Relaxed surfaces of AlZr6N4 (Cmcm)

Miller indices refer to the conventional cell with roughly a = 3.3 Å, b = 11.1 Å, c = 17.4 Å. A slab's termination, or an adsorbate's site, needn't be the most stable one. Unless it was free, the lattice is the bulk crystal's, which may come from another functional.

A (130) slab with Al2 beyond the crystal's formula (Al12N40Zr60), relaxed in r2SCAN:
112
Lattice="7.4276 0 0 0 17.3175 0 0 0 27.3701" pbc="T T F"
Al 1.164 4.329 7.352
Zr 6.553 2.41 7.83
Zr 3.972 4.329 7.833
Zr 6.553 6.249 7.83
Al 1.68 12.988 7.753
N 4.417 2.071 8.096
N 4.417 6.587 8.096
Zr 2.305 1.437 8.513
Zr 2.305 7.222 8.513
N 0.008 0.623 8.561
N 0.008 8.036 8.561
Zr 5.198 0 8.968
Zr 5.198 8.658 8.968
N 2.972 9.258 9.045
N 2.972 16.718 9.045
Zr 0.652 10.009 9.297
Zr 0.652 15.968 9.297
N 5.902 10.744 9.38
N 5.902 15.233 9.38
Zr 3.708 11.243 9.585
Zr 6.346 12.988 9.554
Zr 3.708 14.733 9.585
Al 6.608 4.329 9.831
Zr 1.884 4.329 10.155
Al 1.57 12.988 10.178
Zr 4.458 2.625 10.349
Zr 4.458 6.034 10.349
N 2.262 2.046 10.581
N 2.262 6.613 10.581
Zr 0.024 1.498 10.815
Zr 0.024 7.16 10.815
N 5.222 0.603 11.048
N 5.222 8.055 11.048
Zr 2.974 8.661 11.286
Zr 2.974 17.315 11.286
N 0.715 9.31 11.384
N 0.715 16.667 11.384
Zr 5.901 10.153 11.683
Zr 5.901 15.823 11.683
N 3.721 10.722 11.82
N 3.721 15.254 11.82
Zr 1.556 11.23 12.231
Zr 4.107 12.988 12.164
Zr 1.556 14.747 12.231
Al 6.833 12.988 12.346
Al 4.325 4.329 12.536
Zr 7.023 4.329 12.568
Zr 2.18 2.603 12.757
Zr 2.18 6.055 12.757
N 0.012 2.056 12.998
N 0.012 6.603 12.998
Zr 5.224 1.446 13.277
Zr 5.224 7.212 13.277
N 3.028 0.652 13.506
N 3.028 8.007 13.506
Zr 0.761 0 13.685
Zr 0.761 8.659 13.685
N 5.922 9.31 13.864
N 5.922 16.666 13.864
Zr 3.726 10.105 14.093
Zr 3.726 15.871 14.093
N 1.51 10.715 14.373
N 1.51 15.262 14.373
Zr 6.77 11.262 14.613
Zr 6.77 14.714 14.613
Zr 1.927 12.988 14.802
Al 4.625 12.988 14.834
Al 2.117 4.329 15.024
Zr 7.394 2.571 15.139
Zr 7.394 6.088 15.139
Zr 4.843 4.329 15.206
N 5.229 2.064 15.55
N 5.229 6.595 15.55
Zr 3.049 1.494 15.687
Zr 3.049 7.164 15.687
N 0.807 0.651 15.986
N 0.807 8.008 15.986
Zr 5.976 0.003 16.084
Zr 5.976 8.656 16.084
N 3.728 9.262 16.322
N 3.728 16.714 16.322
Zr 1.499 10.157 16.555
Zr 1.499 15.819 16.555
N 6.688 10.705 16.789
N 6.688 15.272 16.789
Zr 4.492 11.284 17.021
Zr 4.492 14.693 17.021
Al 7.379 4.329 17.192
Zr 7.065 12.988 17.215
Al 2.342 12.988 17.539
Zr 5.242 2.584 17.785
Zr 2.603 4.329 17.817
Zr 5.242 6.075 17.785
N 3.048 2.085 17.99
N 3.048 6.574 17.99
Zr 0.87 1.35 18.073
Zr 0.87 7.309 18.073
N 5.978 0.6 18.325
N 5.978 8.059 18.325
Zr 3.751 0 18.402
Zr 3.751 8.659 18.402
N 1.514 9.282 18.809
N 1.514 16.695 18.809
Zr 6.645 10.096 18.857
Zr 6.645 15.881 18.857
N 4.533 10.73 19.274
N 4.533 15.246 19.274
Zr 2.397 11.069 19.54
Zr 4.978 12.988 19.537
Zr 2.397 14.908 19.54
Al 7.269 4.329 19.617
Al 0.359 12.988 20.018
